Relaxed structures: amorphous SiO2/HfO2 with an oxide layer of 75% La and 25% Cs

Each slab has the added oxide between SiO2 below and HfO2 above. Learned potentials melted, quenched and relaxed it. DFT then relaxed only its middle, for up to 12 steps.

A slab (Cs2Hf24La6O106Si24), relaxed in r2SCAN:
162
Lattice="10.5 0 0 0 10.5 0 0 0 30" pbc="T T F"
O 7.506 3.908 5.208
O 5.923 6.235 5.398
O 10.264 2.8 5.486
Si 8.931 3.667 5.994
O 4.933 3.802 6.041
Si 6.281 4.722 5.969
O 3.517 6.931 6.027
O 5.306 8.948 6.04
O 1.143 0.468 6.116
O 2.437 2.69 6.122
O 4.754 1.205 6.333
O 9.44 5.187 6.304
Si 5.055 7.336 6.263
Si 0.943 2.064 6.401
O 1.452 8.335 6.522
Si 3.985 2.627 6.67
O 1.377 5.684 6.847
Si 2.263 7.018 7.03
Si 4.836 10.209 6.998
Si 1.723 9.815 7.101
O 8.547 2.899 7.377
O 3.308 9.922 7.426
O 6.855 5.044 7.459
Si 10.419 5.594 7.525
O 5.298 7.05 7.851
O 0.447 2.175 7.971
O 3.798 2.827 8.275
O 10.167 6.987 8.302
O 5.816 10.239 8.304
Si 6.586 6.3 8.443
O 7.691 7.498 8.508
O 1.031 9.946 8.522
Si 9.658 3 8.556
O 2.628 7.058 8.61
O 10.247 4.505 8.708
Si 9.018 7.247 9.445
Si 3.722 2.19 9.751
Si 5.936 0.28 9.871
O 2.848 0.813 9.878
O 9.265 2.322 9.916
O 6.214 5.654 9.873
Si 1.648 10.217 9.984
O 5.218 1.71 10.081
Si 2.692 7.197 10.219
O 7.391 0.525 10.545
O 8.63 6.005 10.486
O 9.272 8.445 10.517
O 2.041 8.716 10.591
O 3.217 3.395 10.685
O 1.982 5.817 10.825
O 4.202 7.273 10.816
O 5.193 9.662 10.777
O 0.59 0.522 10.933
Si 10.29 1.94 11.117
Si 7.111 5.959 11.185
O 0.723 3.266 11.297
Si 2.065 4.256 11.43
O 6.895 7.708 11.402
Si 5.235 8.283 11.592
Si 8.491 8.345 11.982
Si 7.798 0.796 12.135
O 9.223 1.648 12.287
O 6.731 5.341 12.549
O 8.192 9.777 12.611
O 2.331 4.336 12.997
O 9.072 7.432 13.112
O 4.969 8.332 13.131
O 6.768 1.368 13.168
Cs 2.353 9.701 13.647
Cs 9.32 4.411 13.685
La 5.609 6.553 14.673
O 3.804 1.836 14.83
Hf 2.882 3.665 14.793
O 4.414 4.699 15.283
La 6.954 0.803 15.452
O 7.653 5.888 15.488
La 8.998 7.956 15.578
O 8.997 10.39 15.789
O 1.825 4.826 15.988
O 3.284 7.511 16.076
O 6.676 8.645 16.051
O 1.554 2.251 16.181
O 0.661 8.37 16.291
O 9.418 4.275 16.591
Hf 3.453 1.293 16.664
O 2.484 10.039 16.697
Si 2.206 8.41 16.841
O 7.031 2.912 16.903
O 5.349 0.81 17.087
O 5.748 6.457 17.173
Hf 0.646 3.785 17.265
Hf 7.586 4.856 17.275
La 0.092 0.257 17.394
Si 6.503 7.874 17.501
La 3.627 5.536 17.599
O 3.856 2.838 17.842
O 8.005 7.259 17.869
O 2.189 8.099 18.44
Hf 5.784 2.293 18.474
O 5.739 8.732 18.632
O 0.368 2.38 18.736
O 1.548 4.871 18.651
O 5.858 4.359 18.764
O 9.321 9.599 18.874
O 8.662 4.739 19.096
O 7.85 1.641 19.506
O 1.702 0.207 19.617
O 5.122 0.941 19.832
O 3.707 5.88 20.116
La 8.872 7.114 20.135
Hf 1.655 8.766 20.262
Hf 8.771 3.22 20.362
O 0.791 6.88 20.44
Hf 5.269 9.625 20.356
Hf 1.369 1.981 20.488
Hf 8.773 10.499 20.539
Hf 1.851 5.2 20.578
Hf 5.562 5.21 20.602
O 6.688 6.682 20.581
O 2.901 3.36 20.948
O 0.16 3.875 21.04
O 7.133 9.33 21.04
O 10.026 1.475 21.052
O 6.956 3.716 21.13
O 3.49 8.891 21.053
O 10.284 9.104 21.141
O 1.679 5.08 22.719
O 5.177 5.084 22.718
O 8.683 5.08 22.722
O 1.681 10.332 22.735
O 5.181 10.336 22.735
O 8.682 10.331 22.736
O 1.68 2.55 22.92
O 5.182 2.555 22.922
O 8.684 2.55 22.918
O 1.68 7.805 22.927
O 5.182 7.809 22.93
O 8.68 7.805 22.926
Hf 3.43 3.666 23.201
Hf 6.934 3.667 23.199
Hf 10.433 3.667 23.201
Hf 3.431 8.919 23.217
Hf 6.932 8.92 23.22
Hf 10.431 8.919 23.218
Hf 1.681 1.082 24.317
Hf 5.182 1.085 24.317
Hf 8.683 1.085 24.317
Hf 1.679 6.326 24.308
Hf 5.18 6.327 24.308
Hf 8.68 6.328 24.31
O 3.43 2.228 24.733
O 6.934 2.229 24.732
O 10.431 2.229 24.736
O 3.429 5.03 24.676
O 6.929 5.032 24.672
O 10.434 5.031 24.678
O 3.429 7.471 24.738
O 6.931 7.473 24.741
O 10.429 7.473 24.739
O 3.432 10.285 24.693
O 6.932 10.287 24.694
O 10.434 10.285 24.694

A slab (Cs2Hf24La6O106Si24), relaxed in r2SCAN:
162
Lattice="10.5 0 0 0 10.5 0 0 0 30" pbc="T T F"
O 0.204 5.249 5.414
O 2.096 7.242 5.548
O 9.776 2.42 5.669
O 7.091 1.838 5.815
O 10 7.893 5.77
O 7.37 8.236 5.753
O 4.869 7.239 5.883
O 8.949 10.359 5.878
Si 0.604 6.722 6.035
Si 8.625 1.405 6.301
Si 10.411 3.842 6.251
O 4.255 3.054 6.419
Si 3.409 7.758 6.392
Si 8.78 8.806 6.351
O 3.461 9.398 6.417
Si 6.324 7.329 6.605
Si 5.748 2.313 6.702
O 1.421 3.504 6.834
O 7.015 5.874 6.794
O 5.224 0.851 7.223
O 9.135 4.276 7.164
Si 2.862 2.906 7.341
Si 3.783 0.12 7.448
O 2.651 1.291 7.41
O 6.499 3.457 7.574
Si 7.624 4.631 7.618
O 0.657 6.54 7.652
O 8.755 1.414 7.944
O 3.221 7.095 7.87
O 8.639 8.682 8
O 6.136 8.044 8.069
Si 1.826 6.92 8.694
O 3.176 3.6 8.799
O 3.758 9.966 8.909
O 1.462 8.485 9.004
Si 7.291 8.768 8.959
O 7.843 4.937 9.182
O 7.026 10.352 9.207
Si 8.219 0.996 9.41
La 4.558 5.331 9.559
Si 2.428 9.515 9.776
O 2.044 5.94 9.925
O 1.634 0.381 10.049
O 7.72 2.347 10.143
O 9.436 0.34 10.244
O 7.339 8.146 10.427
Si 7.553 3.955 10.526
Si 0.331 0.882 10.905
O 5.989 4.088 10.861
O 0.369 2.465 10.99
O 5.21 6.798 11.05
O 2.924 8.701 11.056
Cs 4.394 1.668 11.292
O 8.622 4.5 11.615
La 0.621 4.605 11.59
Si 6.254 7.854 11.648
O 5.285 9.154 12.097
O 0.493 0.055 12.297
Si 3.729 8.707 12.47
O 7.12 7.503 12.938
O 2.216 3.571 13.053
O 3.036 10.017 13.211
O 0.184 6.438 13.255
O 3.593 7.405 13.35
Si 1.46 10.261 13.558
La 8.23 5.748 13.702
O 10.378 3.284 14.114
Si 1.454 2.81 14.291
O 0.8 8.966 14.301
O 1.45 1.151 14.416
O 7.753 3.085 14.568
La 3.61 5.455 14.582
Si 0.536 7.317 14.593
Cs 6.708 10.463 14.695
O 6.18 5.122 14.849
Si 9.247 3.188 15.36
O 5.079 2.824 15.494
Si 6.472 3.667 15.505
O 1.651 6.598 15.518
O 9.614 7.392 15.459
O 2.183 3.392 15.595
O 9.197 4.762 15.865
O 9.57 1.896 16.208
O 3.828 5.142 16.803
O 2.082 9.307 16.795
La 10.433 10.233 16.788
Hf 3.654 3.102 17.012
O 7.125 3.519 16.982
O 8.091 9.622 17.077
Hf 9.313 6.391 17.222
O 2.724 1.369 17.573
Hf 3.453 9.775 18.048
La 2.185 6.278 18.108
O 5.329 0.265 18.189
O 7.595 6.893 18.196
O 10.418 7.768 18.231
O 10.413 5.098 18.3
O 5.147 8.322 18.452
O 5.008 2.784 18.612
Hf 6.942 9.502 18.61
O 0.16 0.991 18.84
Hf 7.12 2.887 18.846
O 2.61 3.804 18.753
O 7.495 0.935 19.347
O 2.725 8.29 19.304
Hf 1.999 1.927 19.437
O 6.482 4.77 19.386
Si 7.248 6.164 19.627
O 3.141 0.256 19.831
O 8.814 3.039 19.915
O 3.767 5.993 20.02
O 8.607 9.321 19.964
Hf 4.974 1.042 20.217
Hf 4.431 4.124 20.172
Hf 10.146 4.551 20.235
Hf 10.194 8.054 20.25
Hf 9.398 0.789 20.306
O 8.711 6.097 20.334
Hf 4.434 7.868 20.287
O 0.775 6.287 20.703
O 6.236 6.856 20.664
O 5.743 9.705 20.714
O 3.461 2.521 20.784
O 6.065 2.727 20.797
O 0.723 2.851 20.751
O 0.492 9.788 20.787
O 4.77 1.018 22.39
O 10.022 1.019 22.389
O 4.77 4.519 22.392
O 10.021 4.517 22.386
O 4.771 8.017 22.388
O 10.02 8.024 22.388
O 2.05 1.022 22.583
O 7.299 1.016 22.589
O 2.049 4.521 22.585
O 7.297 4.515 22.585
O 2.048 8.024 22.58
O 7.298 8.019 22.587
Hf 0.935 2.771 22.871
Hf 6.184 2.765 22.875
Hf 0.935 6.273 22.869
Hf 6.184 6.267 22.873
Hf 0.932 9.773 22.869
Hf 6.184 9.768 22.874
Hf 3.518 1.019 23.975
Hf 8.772 1.017 23.977
Hf 3.521 4.52 23.976
Hf 8.771 4.517 23.972
Hf 3.518 8.021 23.972
Hf 8.771 8.02 23.974
O 4.815 2.768 24.348
O 10.066 2.771 24.345
O 4.817 6.272 24.348
O 10.067 6.272 24.342
O 4.809 9.768 24.342
O 10.062 9.773 24.344
O 2.373 2.772 24.4
O 7.624 2.768 24.402
O 2.375 6.273 24.395
O 7.626 6.267 24.397
O 2.368 9.772 24.399
O 7.62 9.768 24.407

A slab (Cs2Hf24La6O106Si24), relaxed in r2SCAN:
162
Lattice="10.5 0 0 0 10.5 0 0 0 30" pbc="T T F"
O 7.592 0.254 5.45
O 5.003 0.852 5.44
O 8.409 8.034 5.455
O 2.281 0.068 5.726
O 10.147 10.115 5.676
O 7.334 5.437 5.827
O 4.732 4.597 5.89
O 6.743 2.852 5.995
Si 8.635 9.6 5.977
Si 6.46 1.243 6.11
Si 3.574 0.929 6.238
O 3.147 2.494 6.193
O 2.041 4.934 6.163
O 9.927 5.965 6.26
Si 8.407 6.592 6.285
Si 6.264 4.363 6.445
Si 3.355 4.049 6.578
Si 0.918 10.482 6.624
Si 0.693 5.272 7.031
O 0.814 1.424 7.347
O 8.428 9.501 7.587
O 3.861 0.274 7.714
O 6.341 0.931 7.703
O 0.218 3.897 7.696
O 7.872 6.981 7.778
O 0.94 9.397 7.828
O 5.873 8.886 7.893
O 6.105 4.55 8.077
O 3.555 4.084 8.204
O 1.153 6.205 8.259
Si 7.405 8.448 8.282
Si 0.314 2.493 8.437
Si 5.293 10.36 8.355
O 9.287 2.164 8.83
Si 4.897 4.13 9.117
Si 0.524 9.373 9.383
O 1.375 2.353 9.663
Si 0.376 6.46 9.717
O 10.301 7.966 9.654
O 7.528 8.544 9.866
O 5.244 10.357 9.943
O 5.434 2.896 10.036
O 9.958 10.457 9.999
O 9.617 5.48 10.086
O 1.97 9.458 10.14
Si 9.172 1.382 10.234
O 4.371 5.261 10.155
O 7.648 1.422 10.69
O 7.429 4.167 10.77
O 1.287 6.41 11.053
Si 6.617 2.654 11.216
Si 8.469 5.301 11.239
O 5.499 7.216 11.158
Si 6.888 7.962 11.208
Si 1.226 2.167 11.271
O 10.068 2.107 11.43
Si 5.349 10.425 11.545
Si 4.641 5.897 11.605
O 7.945 6.818 11.717
Si 2.362 9.801 11.67
O 1.707 0.751 11.951
O 5.504 1.445 12.041
O 1.909 3.315 12.106
O 6.545 9.353 12.072
O 3.923 9.828 12.078
O 3.412 6.629 12.387
Si 1.86 7.001 12.454
O 5.246 4.849 12.631
O 1.665 8.639 12.582
O 9.073 4.765 12.687
O 7.185 2.833 12.837
Cs 9.278 10.456 13.405
Si 8.146 3.806 13.693
O 1.2 6.399 13.802
La 0.852 4.001 13.963
La 4.959 3.26 14.289
O 9.288 3.084 14.577
O 7.188 4.584 14.735
Cs 6.671 7.673 14.937
O 2.401 2.494 15.453
O 3.578 4.901 15.654
O 5.678 1.776 15.877
O 8.36 0.21 16.026
O 0.577 4.711 16.244
La 1.309 7.126 16.184
O 9.601 7.727 16.29
O 1.03 9.641 16.388
La 2.908 0.454 16.774
La 8.545 4.415 16.753
Hf 2.24 3.785 16.98
O 4.09 7.65 16.967
Hf 9.586 9.499 17.078
Hf 6.793 0.848 17.234
Hf 4.552 5.696 17.247
O 6.489 5.569 17.361
O 5.055 10.124 17.562
O 4.177 3.656 17.937
O 8.119 2.469 18.029
O 2.381 5.697 17.985
O 1.92 2.213 18.231
O 7.761 9.695 18.152
O 9.006 5.786 18.535
O 2.643 9.555 18.731
Hf 4.471 8.565 18.778
O 10.089 9.284 19.096
O 6.136 1.421 19.243
O 4.564 6.328 19.206
Hf 4.656 2.743 19.633
O 6.229 8.433 19.788
La 6.812 6.065 19.858
Hf 7.729 2.49 20.026
O 0.981 4.394 20.029
Hf 2.662 5.941 20.011
O 0.972 7.171 19.985
Hf 8.09 9.346 20.033
Hf 10.027 5.783 20.137
O 6.189 3.823 20.222
Hf 1.374 9.25 20.186
Hf 1.639 2.331 20.264
O 0.777 0.659 20.532
O 3.446 1.324 20.461
O 3.433 4.112 20.649
O 3.295 7.895 20.611
O 8.502 0.73 20.666
O 8.774 4.189 20.684
O 8.753 7.516 20.69
O 2.151 2.465 22.28
O 7.4 2.468 22.291
O 2.149 5.969 22.284
O 7.396 5.971 22.297
O 2.147 9.46 22.28
O 7.394 9.464 22.293
O 4.68 2.464 22.481
O 9.927 2.466 22.485
O 4.679 5.964 22.478
O 9.925 5.966 22.485
O 4.676 9.462 22.486
O 9.923 9.461 22.489
Hf 3.567 0.713 22.763
Hf 8.815 0.714 22.775
Hf 3.565 4.213 22.763
Hf 8.813 4.215 22.778
Hf 3.562 7.712 22.766
Hf 8.809 7.714 22.779
Hf 0.905 2.462 23.868
Hf 6.15 2.463 23.875
Hf 0.9 5.963 23.871
Hf 6.144 5.963 23.878
Hf 0.903 9.46 23.87
Hf 6.148 9.462 23.878
O 2.198 0.71 24.234
O 7.445 0.715 24.246
O 2.198 4.209 24.237
O 2.198 7.715 24.244
O 5.003 0.715 24.297
O 10.258 0.714 24.297
O 5.002 4.216 24.294
O 7.444 4.211 24.252
O 10.257 4.216 24.299
O 5.001 7.71 24.297
O 7.445 7.718 24.258
O 10.256 7.711 24.302

A slab (Cs2Hf24La6O106Si24), relaxed in r2SCAN:
162
Lattice="10.5 0 0 0 10.5 0 0 0 30" pbc="T T F"
O 1.678 7.81 5.292
O 2.26 10.498 5.524
O 1.025 2.388 5.734
O 1.518 5.007 5.79
O 9.948 6.637 5.757
O 4.038 8.484 5.944
Si 2.509 8.99 6.05
O 7.526 5.428 6.063
Si 1.042 6.544 6.073
Si 2.102 1.363 6.4
O 3.497 2.172 6.39
O 5.216 6.1 6.424
O 5.687 0.768 6.55
O 5.747 3.474 6.464
Si 0.705 3.779 6.509
O 9.637 4.157 6.483
Si 9.001 5.64 6.611
Si 6.244 4.941 6.91
Si 4.978 2.168 7.004
Si 4.938 7.596 6.952
O 6.199 8.6 7.224
O 2.074 9.091 7.602
O 1.365 6.654 7.672
Si 6.011 10.142 7.691
O 1.629 1.094 7.948
O 0.963 3.523 8.111
O 8.922 6.267 8.103
O 4.189 7.248 8.32
O 7.383 0.137 8.359
O 9.574 1.588 8.408
O 6.573 4.87 8.517
O 4.911 2.234 8.647
Si 1.471 7.997 8.598
O 4.709 10.22 8.717
Si 0.591 2.062 8.752
O 10.448 8.305 9.025
Si 8.236 1.189 9.227
Si 9.471 7.067 9.382
O 7.52 2.593 9.454
Si 4.572 1.01 9.715
Si 6.967 4.027 9.845
Si 3.837 7.242 9.898
O 2.321 7.854 9.96
O 10.322 5.996 10.301
O 0.637 2.193 10.373
O 8.312 7.687 10.355
O 8.655 0.381 10.54
O 3.763 5.731 10.503
O 3.251 0.932 10.573
O 5.851 0.976 10.764
O 5.694 3.942 10.819
O 8.141 4.693 10.754
O 4.771 8.143 10.838
Si 9.469 5.241 11.453
Si 4.821 5.081 11.559
Si 0.438 2.466 11.956
Si 8.377 7.877 11.972
Si 8.779 0.277 12.119
O 10.342 4.045 12.174
O 5.739 6.236 12.158
Si 5.838 0.641 12.343
Si 5.316 7.925 12.41
O 9.265 9.218 12.413
O 9.09 6.466 12.522
O 9.898 1.347 12.579
O 5.084 9.756 12.649
La 2.73 10.437 12.591
O 4.051 4.266 12.747
O 6.972 8.203 12.659
O 1.74 2.304 12.844
O 7.384 0.643 12.859
O 4.821 1.677 13.12
O 4.204 7.675 13.568
Si 4.744 3.189 13.809
La 1.754 4.544 14.234
O 6.181 3.527 14.38
O 2.415 10.023 14.747
O 3.618 3.19 14.976
Cs 7.131 6.165 15.06
O 1.577 6.389 15.525
O 0.523 3.284 15.612
Cs 9.965 9.04 15.624
La 3.396 7.817 15.775
La 2.553 1.409 16.145
O 4.637 6.038 16.444
La 6.303 2.659 16.624
O 8.154 1.135 16.762
O 4.717 0.956 16.949
Hf 9.725 2.543 16.968
O 0.499 0.91 17.076
O 8.264 4.053 17.114
La 1.076 5.736 17.925
O 2.954 7.165 18.133
O 9.43 6.65 18.269
O 0.053 3.681 18.371
O 3.003 4.375 18.436
Hf 4.506 5.781 18.407
O 6.42 6.773 18.409
O 6.004 4.214 18.479
O 9.734 9.441 18.53
O 6.204 9.502 18.492
Hf 7.965 0.107 18.621
O 2.65 1.641 18.559
O 2.713 9.705 18.57
Hf 7.883 5.498 18.739
Hf 4.495 0.407 18.902
Hf 0.957 0.394 19.036
O 6.55 1.548 19.017
O 9.384 1.51 19.134
O 1.016 7.115 19.93
Hf 2.745 3.135 20.042
Hf 9.73 8.052 20.031
Hf 2.754 8.2 19.986
O 4.507 7.071 20.113
Hf 6.263 8.146 20.059
Hf 6.036 3.112 20.183
Hf 10.027 3.087 20.216
O 4.42 1.873 20.298
O 8.054 4.083 20.351
O 7.996 6.942 20.366
O 1.075 1.813 20.465
O 4.536 9.577 20.531
O 7.973 9.599 20.493
O 1.075 4.371 20.61
O 4.483 4.372 20.602
O 0.973 9.543 20.568
O 2.766 3.171 22.228
O 6.268 3.171 22.229
O 9.768 3.173 22.231
O 2.768 8.421 22.216
O 6.265 8.424 22.217
O 9.768 8.427 22.215
O 2.767 0.448 22.411
O 6.267 0.448 22.415
O 9.767 0.452 22.413
O 2.768 5.695 22.422
O 6.268 5.696 22.421
O 9.768 5.698 22.411
Hf 1.017 4.581 22.712
Hf 4.517 4.581 22.713
Hf 8.018 4.58 22.713
Hf 1.016 9.833 22.698
Hf 4.516 9.832 22.697
Hf 8.017 9.835 22.698
Hf 2.767 1.914 23.807
Hf 6.267 1.913 23.809
Hf 9.768 1.914 23.811
Hf 2.768 7.17 23.804
Hf 6.268 7.17 23.803
Hf 9.768 7.168 23.798
O 1.017 0.764 24.229
O 4.516 0.765 24.227
O 8.017 0.765 24.231
O 1.018 3.207 24.183
O 4.516 3.207 24.182
O 8.016 3.207 24.185
O 1.013 6.02 24.233
O 4.518 6.02 24.236
O 8.021 6.021 24.233
O 1.016 8.46 24.169
O 4.515 8.461 24.17
O 8.014 8.46 24.166

A slab (Cs2Hf24La6O106Si24), relaxed in r2SCAN:
162
Lattice="10.5 0 0 0 10.5 0 0 0 30" pbc="T T F"
O 0.426 2.668 5.245
O 5.72 2.302 5.31
O 3.056 2.138 5.367
O 8.345 2.953 5.398
O 6.562 4.777 5.876
Si 6.883 3.196 6.005
Si 9.728 3.36 6.106
Si 4.426 1.811 6.158
Si 1.737 2.535 6.201
O 10.031 4.957 6.231
O 4.343 6.039 6.2
O 3.531 8.483 6.278
O 1.696 6.511 6.379
O 4.562 0.267 6.535
Si 3.181 6.99 6.78
Si 5.746 5.693 6.925
O 1.871 3.975 6.969
Si 0.891 5.282 7.071
O 1.403 1.349 7.277
O 6.633 6.939 7.413
Si 4.098 9.515 7.401
O 4.299 2.592 7.581
O 6.863 2.815 7.6
O 9.836 2.84 7.66
O 9.449 0.381 8.135
Si 0.095 1.511 8.233
O 5.412 4.876 8.286
O 5.341 8.984 8.29
Si 5.512 3.273 8.4
O 3.284 7.019 8.415
O 7.892 8.933 8.462
O 0.522 5.616 8.609
Si 6.588 8.017 8.617
O 0.266 8.856 8.586
O 2.936 9.624 8.553
Si 9.307 9.521 8.924
Si 2.013 6.283 9.352
Si 1.677 9.061 9.427
O 0.374 1.647 9.839
O 5.611 2.86 9.927
O 6.552 7.321 10.056
O 1.684 7.621 10.166
O 2.597 5.211 10.403
O 9.366 9.938 10.525
O 1.483 10.061 10.69
Si 0.134 0.457 10.976
Si 6.444 2.177 11.165
O 6.005 0.645 11.331
O 8.034 2.187 11.319
O 4.282 6.983 11.432
Si 5.897 6.96 11.492
Si 3.169 5.848 11.86
Cs 3.238 1.601 12.005
O 6.391 5.486 11.962
Cs 9.743 4.447 12.169
O 10.429 0.822 12.491
O 5.851 2.952 12.503
O 6.427 8.079 12.529
La 7.815 0.174 12.685
O 3.98 4.689 12.666
O 1.95 6.442 12.652
Si 5.588 4.468 13.009
O 5.76 10.083 13.981
Si 6.077 8.506 14.089
La 1.77 7.977 14.382
O 6.053 4.678 14.503
O 2.35 10.396 14.546
O 4.829 7.62 14.684
O 8.676 0.863 14.845
O 0.156 3.388 14.793
O 7.521 8.334 14.806
La 0.529 1.118 15.155
O 1.245 5.846 15.39
La 4.366 0.54 15.701
O 2.619 3.328 15.69
Si 1.186 4.267 15.668
O 6.4 1.746 15.865
O 10.413 8.441 15.876
Si 7.821 1.087 16.207
Si 4.471 7.725 16.34
O 2.857 7.764 16.373
Hf 8.603 8.191 16.493
La 6.959 4.443 16.597
O 8.257 6.261 16.685
O 5.062 9.155 16.75
O 5.077 6.428 17.106
O 7.979 10.178 17.084
O 0.968 4.262 17.343
O 1.482 1.319 17.412
O 8.466 2.063 17.368
Hf 2.647 3.024 17.692
La 1.186 6.686 17.826
O 4.264 1.798 17.858
O 9.344 7.828 18.56
O 3.342 4.649 18.839
O 6.141 4.503 18.869
O 3.184 7.356 18.945
Hf 8.267 0.715 19.015
O 10.049 10.152 19.015
Hf 4.855 6.186 19.141
O 9.389 5.364 19.237
O 6.86 7.028 19.195
O 6.462 9.983 19.171
Hf 1.139 0.806 19.347
O 2.992 10.292 19.326
Si 8.466 6.704 19.373
Hf 4.903 0.812 19.529
O 1.909 2.611 19.676
O 6.8 1.894 19.775
O 9.779 2.073 19.871
O 1.144 7.747 20.35
Hf 3.009 8.645 20.526
Hf 6.297 3.604 20.622
Hf 9.914 3.908 20.579
Hf 10.035 8.845 20.632
O 4.492 2.445 20.695
Hf 3.013 3.884 20.717
O 4.845 7.607 20.702
Hf 6.569 8.67 20.682
O 8.496 7.429 20.886
O 8.248 10.087 21.04
O 1.185 4.757 21.139
O 4.734 5 21.103
O 8.097 4.45 21.188
O 4.792 10.063 21.163
O 1.127 10.217 21.151
O 2.954 3.66 22.788
O 6.462 3.658 22.792
O 9.952 3.66 22.792
O 2.953 8.912 22.782
O 6.457 8.907 22.784
O 9.952 8.912 22.781
O 2.956 0.938 22.978
O 6.455 0.935 22.973
O 9.952 0.939 22.976
O 2.952 6.185 22.985
O 6.455 6.184 22.984
O 9.95 6.186 22.984
Hf 1.2 5.071 23.274
Hf 4.703 5.073 23.276
Hf 8.202 5.067 23.279
Hf 1.202 10.324 23.262
Hf 4.704 10.321 23.265
Hf 8.203 10.318 23.262
Hf 2.955 2.407 24.37
Hf 6.456 2.4 24.371
Hf 9.952 2.403 24.371
Hf 2.95 7.66 24.368
Hf 6.453 7.657 24.37
Hf 9.951 7.659 24.367
O 1.204 3.698 24.745
O 4.702 3.699 24.745
O 1.199 8.951 24.734
O 4.699 8.953 24.74
O 8.203 8.95 24.74
O 1.203 1.257 24.79
O 4.707 1.256 24.794
O 8.201 1.252 24.791
O 8.204 3.695 24.753
O 1.2 6.51 24.798
O 4.702 6.513 24.797
O 8.2 6.508 24.801

A slab (Cs2Hf24La6O106Si24), relaxed in r2SCAN:
162
Lattice="10.5 0 0 0 10.5 0 0 0 30" pbc="T T F"
O 8.34 2.939 5.263
O 9.342 5.638 5.503
O 2.795 9.296 5.694
O 0.24 7.899 5.827
O 4.373 0.968 5.851
O 0.444 3.66 5.862
Si 9.357 4.074 5.949
O 2.63 5.498 5.968
O 7.881 7.636 6.224
O 5.598 9.187 6.274
O 5.832 3.13 6.392
Si 9.432 7.019 6.37
Si 4.148 9.952 6.399
O 2.979 3.093 6.468
Si 1.805 4.212 6.593
O 5.072 6.774 6.561
Si 1.552 8.604 6.566
Si 4.413 2.364 6.7
Si 7.42 2.819 6.672
Si 6.339 7.835 6.838
Si 3.541 6.37 7.016
O 8.438 3.956 7.348
O 2.469 7.542 7.431
O 0.802 9.751 7.43
O 7.462 1.465 7.605
O 9.897 6.681 7.911
O 1.189 4.68 8.05
O 3.784 10.035 7.991
O 4.423 2.023 8.288
O 3.766 5.393 8.291
O 6.7 7.83 8.415
Si 0.62 0.262 8.669
O 9.77 1.144 8.656
O 1.883 1.278 8.67
Si 3.447 0.871 8.853
Si 0.252 5.694 8.911
Si 8.202 1.289 9.059
O 6.008 4.108 9.279
Si 4.661 4.981 9.544
O 7.991 2.603 9.94
O 9.645 5.066 9.904
O 1.206 6.583 9.928
Si 6.413 7.474 9.969
O 0.761 9.811 9.952
O 7.795 0.087 10.09
O 5.264 6.334 10.18
O 3.755 0.663 10.403
Si 6.857 3.527 10.559
O 3.702 4.153 10.579
O 7.844 7.031 10.565
O 5.665 8.685 10.76
O 3.044 8.236 10.977
Si 8.727 5.736 11.09
Si 1.749 7.26 11.287
O 7.587 4.633 11.454
O 5.746 2.888 11.555
Si 0.608 9.865 11.553
Si 8.115 0.069 11.737
Si 4.429 8.514 11.786
O 9.743 0.098 11.874
Si 3.317 0.658 11.943
Si 4.295 3.471 11.94
O 0.687 8.303 12.005
O 1.786 0.27 12.207
O 9.531 6.099 12.394
O 2.276 6.179 12.377
O 7.589 1.33 12.576
O 3.538 2.152 12.55
O 7.545 9.307 12.572
O 4.293 9.991 12.593
O 4.605 7.333 12.881
O 4.351 4.646 13.044
Si 3.605 6.097 13.336
La 8.793 7.73 13.892
Cs 9.822 2.968 14.001
La 6.444 0.292 14.246
O 9.884 9.666 14.637
O 3.303 6.124 14.881
O 6.722 8.853 15.344
O 8.165 6.06 15.411
O 7.299 1.763 15.846
O 1.968 3.286 15.857
Cs 5.764 4.55 15.935
O 0.232 7.206 16.08
O 2.064 9.177 16.294
Hf 0.072 9.352 16.344
La 1.985 5.584 16.643
Hf 9.135 6.431 17.035
O 8.834 8.528 17.134
O 0.368 0.863 17.253
Hf 6.706 8.55 17.259
Hf 2.002 2.206 17.399
O 10.314 4.706 17.405
O 4.737 8.026 17.544
Hf 7.362 1.579 17.759
O 3.312 0.706 17.882
Hf 2.948 9.03 17.99
O 6.187 10.371 17.962
O 7.291 6.705 18.14
O 2.924 3.769 18.377
O 5.718 2.424 18.481
O 8.648 0.154 18.7
O 2.458 7.113 18.651
O 8.434 3.012 18.823
O 9.741 6.421 19.149
O 1.104 9.481 19.155
Hf 10.494 0.633 19.294
O 0.886 2.478 19.319
Hf 10.025 4.237 19.343
Hf 4.725 0.698 19.409
La 4.752 6.953 19.703
O 3.995 9.349 19.871
O 6.755 8.434 20.075
Hf 8.019 6.787 20.231
Hf 2.638 3.577 20.371
O 1.119 4.901 20.435
O 6.412 5.643 20.381
La 0.987 7.349 20.442
La 6.643 3.429 20.52
Hf 7.817 10.108 20.514
O 6.404 0.948 20.56
O 3.769 1.838 20.769
O 9.36 1.09 20.945
O 3.946 4.915 20.936
O 8.881 4.906 20.927
O 9.236 8.457 20.951
O 2.578 3.241 22.591
O 7.83 3.241 22.581
O 2.579 6.74 22.593
O 7.831 6.74 22.581
O 2.578 10.242 22.592
O 7.829 10.242 22.582
O 5.104 3.236 22.787
O 10.357 3.238 22.782
O 5.104 6.735 22.785
O 10.358 6.738 22.78
O 5.104 10.236 22.787
O 10.356 10.236 22.783
Hf 3.991 1.487 23.079
Hf 9.243 1.487 23.067
Hf 3.991 4.986 23.078
Hf 9.243 4.987 23.066
Hf 3.992 8.486 23.077
Hf 9.244 8.486 23.066
Hf 1.326 3.236 24.174
Hf 6.58 3.235 24.169
Hf 1.326 6.736 24.174
Hf 6.58 6.735 24.168
Hf 1.326 10.235 24.175
Hf 6.58 10.235 24.169
O 7.873 1.489 24.539
O 7.873 4.988 24.537
O 2.621 8.489 24.548
O 7.872 8.488 24.536
O 0.18 1.486 24.595
O 2.62 1.49 24.551
O 5.434 1.486 24.6
O 0.179 4.988 24.596
O 2.62 4.987 24.55
O 5.433 4.986 24.599
O 0.179 8.485 24.596
O 5.433 8.485 24.599
